Relaxed structures from a DFT study of gaseous NbBr2; name: niobium dibromide

They can include metastable forms and fragments. An ion may have rearranged or come apart. Learned potentials proposed many of the starting structures.

The neutral form of NbBr2 (2 Br and 1 Nb atoms, quartet), relaxed in ωB97X-D3(BJ):
3
pbc="F F F"
Nb 0.082 0.172 0.071
Br -2.086 0.396 1.166
Br 2.004 -0.568 -1.237

The cation of NbBr2 (2 Br and 1 Nb atoms, charge +1, triplet), relaxed in ωB97X-D3(BJ):
3
pbc="F F F"
Nb 0.292 0.729 0.218
Br -1.832 0.021 0.865
Br 1.539 -0.75 -1.082

The anion of NbBr2 (2 Br and 1 Nb atoms, charge -1, quintet), relaxed in ωB97X-D3(BJ):
3
pbc="F F F"
Nb -0.005 -0.009 -0.005
Br -2.17 0.509 1.302
Br 2.175 -0.5 -1.297
